Relaxed structures: amorphous Ni51Ti28W15Si6

A learned potential made each cell by melting and quenching, and DFT then relaxed it at 0 K.

A cell of the glass, with its volume free (51 Ni, 6 Si, 28 Ti and 15 W atoms), relaxed in r2SCAN:
100
Lattice="10.9239 0 0 0 10.9239 0 0 0 10.9239" pbc="T T T"
Ni 8.975 4.404 0.01
W 3.344 5.204 0.133
Si 6.672 2.901 0.433
Ti 0.39 4.929 0.504
Ti 7.06 9.179 0.496
Ti 1.463 10.487 0.455
Ni 8.178 0.446 0.642
Ni 0.73 2.176 0.796
Ti 4.289 9.653 0.841
Ni 9.774 7.03 1.076
Ti 3.608 1.542 1.219
Ti 2.467 7.492 1.195
Ti 9.273 2.573 1.593
Ni 7.159 4.866 1.637
Ni 2.377 3.564 1.668
Ni 5.977 0.671 1.811
Ni 4.866 3.844 1.771
Ni 10.438 0.207 1.857
Si 0.197 8.627 1.939
Ti 5.329 6.515 1.996
Ni 8.848 9.36 2.139
Ni 9.494 4.952 2.314
Ni 7.662 7.261 2.326
Ni 0.675 6.061 2.608
Ni 2.175 9.67 2.614
Ni 7.048 2.803 2.75
Ni 1.754 1.214 2.848
Ni 3.07 5.596 2.819
W 6.117 9.328 2.885
Ni 3.918 8.041 3.224
Ti 0.497 3.545 3.276
W 8.135 0.605 3.36
Si 3.959 10.912 3.415
Ni 9.846 7.462 3.521
Ni 5.07 2.016 3.668
Ti 3.266 3.425 3.997
Ni 5.469 4.683 3.982
Ti 7.758 5.373 3.965
Ni 10.479 1.372 4.055
Ti 1.666 7.661 4.104
Ni 8.975 3.2 4.18
Ti 10.701 9.947 4.219
W 8.239 9.013 4.614
Ni 10.167 5.327 4.661
W 6.081 7.537 4.741
Ni 2.077 10.603 4.824
Ni 1.561 5.195 4.887
W 6.099 10.784 4.993
Ni 1.627 2.023 5.15
Ti 3.867 6.07 5.235
Ti 6.807 2.771 5.344
Ti 3.892 9.156 5.587
Ni 10.822 7.536 5.703
Ni 8.525 6.884 5.751
Ti 3.837 1.417 5.877
Ti 8.698 0.591 5.999
Ti 10.594 2.888 6.202
Ni 0.264 0.315 6.304
Ni 4.683 3.827 6.339
Ni 8.527 4.503 6.253
Si 1.307 9.062 6.478
Ti 6.444 5.665 6.615
Ni 2.179 6.898 6.782
W 2.126 4.052 6.939
W 6.904 8.858 6.939
Ti 10.652 5.589 7.104
Ni 6.349 1.204 7.219
W 9.597 9.259 7.165
Ni 2.589 10.679 7.25
Ni 4.612 7.562 7.261
Ni 8.31 2.589 7.461
Ni 4.858 10.485 7.456
Ni 1.535 1.805 7.757
Si 8.515 6.834 7.946
Ni 4.048 2.143 8.109
Ni 10.055 1.211 8.176
Ni 0.378 7.783 8.23
Ti 4.129 5.359 8.348
Ti 6.238 3.246 8.531
Ni 8.182 4.741 8.743
Ni 6.318 6.677 8.799
W 0.661 10.364 8.789
Ti 7.91 10.919 8.757
Ti 2.75 8.409 8.93
W 10.492 3.58 9.017
W 1.57 5.573 9.097
Ni 8.003 8.463 9.3
W 5.481 9.124 9.278
W 3.294 0.296 9.61
Ni 9.987 6.313 9.623
Ti 2.133 2.968 9.788
Ni 8.328 2.294 9.874
W 5.811 0.689 10.202
Ni 4.463 2.965 10.374
Si 10.209 0.997 10.452
Ni 5.773 4.965 10.472
Ni 4.723 7.234 10.631
Ni 0.78 7.835 10.564
Ti 9.812 9.281 10.585
Ti 7.729 6.469 10.805

A cell of the glass, with its volume free (51 Ni, 6 Si, 28 Ti and 15 W atoms), relaxed in r2SCAN:
100
Lattice="10.9178 0 0 0 10.9178 0 0 0 10.9178" pbc="T T T"
W 7.522 0.789 0.279
W 1.088 1.401 0.298
Ni 8.512 7.08 0.266
Ni 4.182 7.167 0.278
W 3.129 10.557 0.377
Ti 10.691 5.738 0.452
W 1.695 7.88 0.457
Ni 8.372 4.614 0.597
Si 6.369 5.923 0.621
Ti 5.64 9.217 0.882
Ni 5.24 1.11 1.047
Si 0.25 9.933 0.969
Ni 1.94 3.8 1.122
Ni 4.391 4.673 1.087
Ni 10.484 3.423 1.334
Ti 8.552 9.279 1.457
Ni 2.583 6.08 1.929
Ti 9.864 1.096 2.038
Ni 3.151 1.75 2.021
Ni 7.963 2.676 2.033
Ni 3.483 8.617 2.185
W 10.412 7.742 2.332
Ni 6.958 0.131 2.495
Ni 6.54 4.684 2.463
Ni 7.477 7.206 2.535
Ti 8.993 5.216 2.749
Ti 4.842 6.585 2.713
Ti 1.842 10.733 2.842
Ni 4.373 10.764 2.779
Ni 1.13 2.257 2.942
Ti 5.475 2.46 3.13
Ti 0.853 4.882 3.066
Ni 3.255 3.721 3.342
Ni 5.768 8.801 3.358
Ni 10.333 10.105 3.375
Ti 1.771 7.798 3.617
Ni 9.948 3.049 3.713
W 8.163 1.241 4.216
Ti 8.138 9.199 4.224
Ni 5.214 4.854 4.439
Si 5.835 0.035 4.531
Ni 2.792 5.658 4.649
Ni 9.097 6.679 4.601
W 7.614 3.908 4.685
W 3.221 1.34 4.804
Ti 3.662 9.544 4.813
Ni 0.527 6.221 5.027
Ti 6.744 6.684 4.978
Ni 4.388 7.28 5.03
Ti 0.27 1.339 5.139
Ni 1.362 3.544 5.1
Ni 10.614 8.4 5.077
Ni 1.275 10.024 5.137
W 9.902 4.484 5.69
Ni 5.936 8.995 5.808
Ni 9.767 10.489 5.839
W 6.239 2.151 5.911
Ti 3.845 3.653 5.887
Ni 2.075 7.763 6.221
Ni 7.454 10.769 6.313
Ni 8.95 1.862 6.388
Ni 8.269 8.341 6.412
Ni 5.926 4.691 6.82
Ni 8.188 5.85 6.848
W 4.753 0.351 6.943
Ti 1.499 5.157 7.029
Ni 3.805 6.027 7.009
Si 2.08 2.185 7.093
Ti 10.311 7.143 7.154
Si 4.2 8.391 7.157
Ni 10.86 2.977 7.346
Ti 2.374 10.368 7.331
Ni 0.342 9.293 7.395
Ni 6.085 6.989 7.53
Ti 7.899 3.498 7.672
Ti 6.548 9.259 8.148
Ni 9.082 9.916 8.126
Ti 10.843 0.864 8.359
W 5.214 2.694 8.415
Ni 3.144 3.969 8.397
Si 10 4.813 8.352
Ti 7.598 0.972 8.523
Ni 8.364 7.582 8.713
Ti 2.214 7.683 8.727
Ni 2.746 1.216 9.066
Ti 7.625 5.482 9.324
Ni 0.577 6.216 9.261
Ti 4.793 5.494 9.356
Ni 4.219 8.942 9.413
Ti 1.148 3.526 9.59
Ni 1.263 10.08 9.625
W 5.235 0.375 9.671
Ni 6.253 7.574 9.986
W 10.278 8.448 9.998
Ni 7.789 9.493 10.132
Ti 9.361 2.81 10.15
Ni 9.74 0.054 10.377
Ni 2.562 5.465 10.432
W 6.475 3.19 10.604
Ti 3.767 2.719 10.779

A cell of the glass, with its volume free (51 Ni, 6 Si, 28 Ti and 15 W atoms), relaxed in r2SCAN:
100
Lattice="10.9245 0 0 0 10.9245 0 0 0 10.9245" pbc="T T T"
Ni 9.581 6.608 0.202
Ti 1.368 2.385 0.295
Ni 6.653 3.918 0.319
Ti 6.151 1.358 0.479
Ti 1.299 7.194 0.502
W 3.462 0.621 0.581
Ti 1.094 10.175 0.663
Ti 4.334 3.599 0.919
Ni 3.23 8.851 1.135
Ni 8.382 2.03 1.158
Ni 0.311 4.898 1.279
Ni 4.001 6.061 1.293
Ni 10.001 8.955 1.302
Ni 7.71 10.12 1.331
Ni 5.567 7.999 1.471
W 8.485 4.818 1.577
Ni 8.044 7.504 1.898
Ni 5.261 10.31 2.031
Si 10.415 2.937 2.077
W 9.935 0.471 2.412
Ni 1.481 1.024 2.461
Ni 6.403 3.145 2.537
W 6.148 5.731 2.465
Ni 2.047 6.051 2.615
Ti 10.402 6.868 2.667
Ni 1.26 8.606 2.812
Si 3.031 10.297 2.837
Ti 2.005 3.464 2.868
W 4.352 1.74 3.008
Ni 4.125 4.5 3.21
Ti 7.004 0.725 3.305
Ni 8.605 2.821 3.493
Ti 3.924 7.729 3.501
W 6.607 8.654 3.611
Ni 10.681 4.526 3.731
W 9.065 9.339 3.727
Ti 8.349 5.547 4.067
Ni 0.169 2.13 4.153
Ni 4.765 10.253 4.434
Ni 0.475 10.564 4.376
Ti 2.525 0.991 4.844
Ti 6.005 3.798 4.847
Ni 6.463 6.468 4.831
Ni 9.225 0.757 4.891
Ti 1.924 5.592 4.861
Ni 2.573 9.271 4.86
Ni 3.374 3.376 5.165
Ni 4.279 5.887 5.153
Ti 0.376 8.158 5.247
Ni 4.982 1.396 5.554
Ni 7.357 1.979 5.577
W 7.038 10.388 5.65
W 9.371 3.353 5.693
Si 10.21 5.824 5.666
Ni 1.045 3.589 6.004
Ni 5.387 8.264 5.968
Ti 8.135 7.92 6.052
Ni 9.931 9.822 6.221
Ti 0.258 1.308 6.51
Ni 8.157 5.49 6.732
Ti 3.003 7.63 6.668
Ni 1.637 10.272 6.806
W 4.082 10.244 7.014
Ni 2.772 1.72 7.122
Ni 3.206 5.081 7.137
Ni 0.872 5.819 7.129
Ti 5.746 5.807 7.122
Ti 4.622 3.108 7.25
Si 7.277 3.437 7.391
Ti 8.713 0.87 7.612
Ni 6.358 1.127 7.584
Ni 0.627 8.314 7.664
Ni 10.03 4.109 7.859
Si 6.426 9.404 7.951
Ni 8.683 9.259 8.121
Ti 9.753 6.819 8.318
Ti 1.573 3.712 8.527
Ni 7.253 7.231 8.475
Ni 4.791 7.834 8.454
Ni 10.747 10.444 8.492
Ni 10.562 1.924 8.904
W 2.143 6.705 8.95
W 4.576 0.709 9.135
W 1.797 0.768 9.114
Ni 5.864 3.058 9.23
W 2.586 9.285 9.265
W 8.021 4.957 9.402
Ni 8.039 2.266 9.535
Ti 4.369 5.081 9.456
Ni 7.214 10.848 9.613
Ni 3.452 2.758 9.731
Ni 0.168 5.431 9.748
Ni 10.826 8.528 9.941
Ti 8.33 8.552 10.39
Ti 9.498 0.27 10.493
Ti 9.872 3.507 10.522
Si 3.959 7.41 10.5
Ti 5.36 9.555 10.555
Ti 6.518 6.498 10.803
Ni 2.322 4.746 10.888

A cell of the glass, with its volume free (51 Ni, 6 Si, 28 Ti and 15 W atoms), relaxed in r2SCAN:
100
Lattice="10.9397 0 0 0 10.9397 0 0 0 10.9397" pbc="T T T"
Si 7.436 2.551 0.067
Ti 9.959 3.421 0.095
Ni 1.282 9.351 0.074
Ni 1.725 3.066 0.26
Ni 7.627 9.688 0.297
Ni 8.315 7.385 0.392
W 9.185 0.734 0.521
Ti 3.509 8.536 0.586
Ni 1.663 6.872 0.751
Si 5.072 6.124 1.049
Ni 3.227 4.91 1.13
Ni 5.814 3.758 1.342
Ni 9.382 5.386 1.436
Si 0.792 4.852 1.469
Ti 3.548 2.372 1.613
Ni 2.091 0.154 1.739
Ni 4.541 0.021 1.832
Ti 6.788 0.669 1.771
Ni 10.512 7.505 1.752
Ni 10.803 10.218 1.892
W 5.907 8.53 2.102
Ti 0.431 1.996 2.184
Ti 8.725 9.041 2.334
W 7.149 6.307 2.408
Ni 1.582 8.693 2.501
Ti 8.225 3.271 2.559
Ni 3.466 6.977 2.622
Si 9.194 0.692 2.958
Ni 2.276 4.053 3.143
Ni 1.169 6.303 3.203
Ni 5.356 2.066 3.275
Ni 10.624 4.045 3.359
Ti 5.017 4.688 3.4
Ti 3.482 9.724 3.51
Ni 2.792 1.445 3.748
Ti 9.496 6.186 3.7
Ni 6.149 10.262 3.945
W 0.712 0.042 4.156
W 5.038 7.427 4.402
W 10.685 8.372 4.411
Ti 7.635 8.14 4.599
Ti 7.344 1.449 4.665
Ni 2.336 7.924 4.659
Ni 8.747 10.277 4.748
Ni 8.651 4.178 4.903
Ni 7.006 5.845 4.889
W 9.862 1.904 4.993
Ti 1.228 2.989 5.005
Ni 3.761 3.356 5.037
Ti 2.8 5.612 5.122
Ni 6.207 3.459 5.32
Ti 4.632 0.965 5.355
Ni 0.374 5.688 5.41
Ni 4.696 9.366 5.81
Ni 4.993 5.471 6.081
W 2.413 10.107 6.136
W 10.717 10.084 6.389
Ni 2.603 1.607 6.493
Ti 9.231 6.43 6.565
Ti 6.653 10.161 6.574
Ni 10.425 3.909 6.659
Ni 6.431 7.566 6.738
Ni 3.708 7.513 6.777
Ni 8.703 8.771 6.806
Ti 1.228 7.61 6.854
Ni 8.601 0.55 7.019
Ni 6.22 1.57 7.034
W 8.195 2.903 6.97
Ni 1.916 3.833 7.143
Ni 7.213 5.067 7.162
Ti 4.601 3.376 7.393
Ti 0.222 1.502 7.494
Ni 4.189 0.324 7.823
Ni 3.249 5.564 7.974
Ni 0.341 5.705 8.037
Ti 5.548 6.194 8.504
Ni 10.406 8.121 8.506
Ti 4.547 9.041 8.565
Ti 1.591 9.989 8.609
Si 9.225 4.591 8.696
Ni 8.095 6.652 8.82
W 7.425 8.951 8.947
W 2.695 2.123 8.968
Ni 0.303 3.387 8.971
Ni 6.687 3.375 8.987
W 9.601 10.43 8.996
Ni 9.084 2.063 9.143
Ti 6.841 0.638 9.158
Ni 1.794 7.539 9.288
Ti 1.868 5.04 9.848
Ni 3.806 6.548 10.125
Ti 4.474 3.966 10.152
Ti 10.391 6.483 10.334
W 0.567 1.004 10.375
W 3.263 0.116 10.485
Ni 6.025 7.622 10.533
Ni 5.194 1.693 10.714
Ti 7.485 5.157 10.706
Si 5.525 9.997 10.796
Ni 9.929 9.041 10.852

A cell of the glass, with its volume free (51 Ni, 6 Si, 28 Ti and 15 W atoms), relaxed in r2SCAN:
100
Lattice="10.9316 0 0 0 10.9316 0 0 0 10.9316" pbc="T T T"
Ti 8.595 6.539 0.037
Ti 1.201 7.775 0.162
W 7.752 9.199 0.249
Ni 4.51 4.99 0.339
W 4.892 9.779 0.436
Ti 3.27 2.591 0.451
Ni 3.578 7.311 0.625
Ti 10.235 0.241 0.778
Ni 7.313 0.597 0.788
Ti 6.226 2.834 0.91
Ti 0.403 3.041 0.922
Ni 9.379 4.47 0.901
W 6.103 7.416 0.986
Ni 2.42 9.483 1.203
Ti 2.142 5.288 1.254
Ni 6.939 5.068 1.443
Ni 1.722 0.861 1.468
Ni 10.266 8.778 1.497
Ni 4.59 1.009 1.821
Ni 10.697 6.34 1.851
Ti 8.829 2.629 2.444
Ni 8.179 8.138 2.424
Ni 4.242 3.484 2.503
Ni 4.286 8.426 2.623
Ti 4.646 5.84 2.652
Ti 6.269 10.055 2.698
Ni 10.85 1.372 2.983
Ni 10.914 4.021 3.045
W 1.843 7.664 3.02
Ni 6.941 1.453 3.105
Ti 8.501 5.781 3.115
Ni 0.619 9.996 3.109
W 8.932 10.424 3.051
Ti 3.136 10.534 3.286
Ti 2.274 2.494 3.375
Si 6.412 3.807 3.457
Ni 2.513 5.106 3.621
Si 6.319 7.557 3.582
Ni 10.09 8.068 3.809
W 4.811 1.382 4.361
W 0.304 6.043 4.384
Ni 8.61 3.912 4.739
Ni 4.041 7.005 4.726
Ni 8.93 1.247 4.784
Ni 1.387 0.512 4.976
Ti 10.838 2.534 5.046
W 4.98 9.282 4.996
Ni 6.91 10.885 5.009
Ti 4.154 4.089 5.112
Ni 10.148 9.99 5.257
Ti 6.384 5.7 5.357
Ti 8.049 8.616 5.373
W 1.686 8.919 5.354
Ni 1.554 4.09 5.549
Ni 8.693 6.335 5.565
Ti 6.898 2.491 5.698
Si 3.355 10.878 5.986
Ni 2.975 2.168 6.089
Ti 2.354 6.292 6.177
Ni 10.714 7.512 6.256
Ti 10.107 4.739 6.508
Ni 10.666 0.745 6.724
Ni 5.412 0.834 6.937
Ni 9.019 2.577 6.998
Ti 8.128 0.16 7.08
Ni 6.265 9.43 7.098
Ni 5.244 3.343 7.206
Ni 4.778 6.089 7.165
W 3.619 8.531 7.157
Ni 7.026 7.054 7.353
Ni 3.065 4.341 7.496
W 0.946 2.839 7.665
Ti 7.375 4.636 7.786
Ti 10.26 9.561 7.838
Ni 0.845 5.543 8.009
Ti 1.81 10.839 8.06
Ti 9.395 6.766 8.211
W 1.244 7.977 8.286
W 3.415 2.001 8.582
Ni 8.067 8.812 8.594
Si 4.404 10.516 8.698
Si 10.051 1.433 8.792
Ti 7.221 1.997 9.003
W 9.857 3.942 9.215
Ti 3.303 6.322 9.235
Ti 5.634 8.162 9.162
Ni 6.559 10.563 9.342
Si 5.062 3.737 9.466
Ni 6.019 5.904 9.523
W 1.859 4.111 9.749
Ni 3.105 8.894 9.72
Ni 8.87 10.8 9.689
Ni 1.049 1.635 10.033
Ni 9.943 8.388 10.057
Ni 7.512 4.192 10.22
Ni 0.826 10.047 10.172
Ni 5.194 1.315 10.332
Ni 0.076 5.885 10.324
Ni 2.992 0.28 10.496
Ni 8.989 2.226 10.862

A cell of the glass, with its volume free (51 Ni, 6 Si, 28 Ti and 15 W atoms), relaxed in r2SCAN:
100
Lattice="10.9096 0 0 0 10.9096 0 0 0 10.9096" pbc="T T T"
Ni 7.233 6.044 0.065
Ti 2.783 3.706 0.337
Ti 8.556 9.901 0.293
Ni 2.247 0.924 0.408
Ni 6.895 2.18 0.652
Ni 6.111 8.219 0.944
Ni 8.695 7.597 0.97
Ni 1.956 6.036 1.095
Si 10.797 8.371 1.14
Ni 1.733 9.574 1.118
Ti 4.934 5.978 1.269
Ti 3.999 9.679 1.337
Si 6.255 0.102 1.357
Ni 10.685 0.296 1.397
Ni 9.093 5.149 1.646
Ni 4.823 3.384 1.729
Ni 7.005 4.271 1.658
Ni 0.477 4.434 1.666
Ti 9.298 2.735 1.876
Ni 8.348 0.606 2.188
W 1.158 2.242 2.159
Ni 3.229 7.562 2.3
Ti 3.757 1.489 2.451
Ni 7.27 6.584 2.578
Ni 7.589 9.132 2.586
Ni 1.924 10.908 2.991
Ti 2.875 4.39 3.05
Ti 10.065 6.744 3.157
Ti 6.491 2.311 3.256
Ni 1.232 8.472 3.267
W 9.966 9.675 3.288
Ni 5.541 4.876 3.439
Ti 5.496 8.013 3.423
Ni 5.381 10.541 3.364
Ni 10.417 1.094 3.736
Ni 1.374 6.112 3.812
Ti 8.093 4.582 3.929
Ti 0.018 3.868 4.098
Ni 3.435 9.12 4.233
Ni 3.893 6.39 4.359
Ti 7.6 10.897 4.44
Ni 4.351 3.077 4.461
W 1.927 2.137 4.694
Ni 8.602 2.3 4.796
Ti 7.999 8.315 4.927
Ni 6.507 6.22 5.013
Ti 4.013 0.586 5.13
W 1.239 10.233 5.204
Ni 10.688 8.071 5.269
Ni 6.492 3.664 5.444
Ni 2.408 4.599 5.53
Ni 8.982 6.248 5.461
Ni 5.57 9.799 5.654
Ti 2.185 7.48 5.754
Ni 10.83 1.743 5.97
W 9.715 10.444 6.099
Ti 4.94 7.632 6.205
Ni 9.718 3.842 6.269
Ti 0.232 5.686 6.287
W 6.581 1.488 6.362
W 4.741 4.977 6.516
Ni 3.714 2.655 6.673
Ni 3.31 9.544 6.709
Ni 2.198 0.758 7.029
Ti 7.757 4.848 7.139
Ni 7.169 7.25 7.126
Ti 7.312 10.003 7.243
W 9.407 8.134 7.44
W 1.255 3.213 7.477
Ti 8.945 1.975 7.841
Si 2.535 5.465 7.768
W 0.922 9.21 7.775
W 4.715 0.536 7.916
Ni 3.176 7.559 8.165
Ni 5.291 8.918 8.151
Ni 0.181 0.91 8.252
Ti 5.923 3.119 8.272
Ni 0.594 6.806 8.333
Si 10.113 4.39 8.562
W 5.758 5.988 8.83
Ni 9.227 10.351 8.782
Ni 3.572 3.693 8.876
Ni 8.69 6.205 8.96
Si 2.401 1.655 9.156
W 3.067 9.979 9.349
W 7.03 0.884 9.378
Ni 1.328 4.814 9.648
W 7.317 8.155 9.583
Ni 10.067 8.229 9.809
Ti 8.05 3.897 10.103
Ni 3.548 5.856 10.073
Si 4.549 7.943 10.15
Ti 0.408 10.456 10.166
Ti 0.098 2.66 10.337
Ni 5.662 10.027 10.254
Ti 1.857 7.756 10.353
Ni 5.457 4.109 10.527
Ni 9.111 1.344 10.606
Ti 4.61 1.548 10.607
Ti 10.384 5.937 10.769
